Relaxed crystal structures

Ho3Y (P63/mmc), relaxed in PBEsol:
{"group": "P6_3/mmc", "cell": {"a": 7.1, "c": 5.513}, "sites": [["Ho", "6h", 0.8341, 0.6682, 0.25], ["Y", "2c", "1/3", "2/3", 0.25]]}

Y3Sn (Pm-3m), relaxed in PBEsol:
{"group": "Pm-3m", "cell": {"a": 4.755}, "sites": [["Y", "3c", 0, 0.5, 0.5], ["Sn", "1a", 0, 0, 0]]}
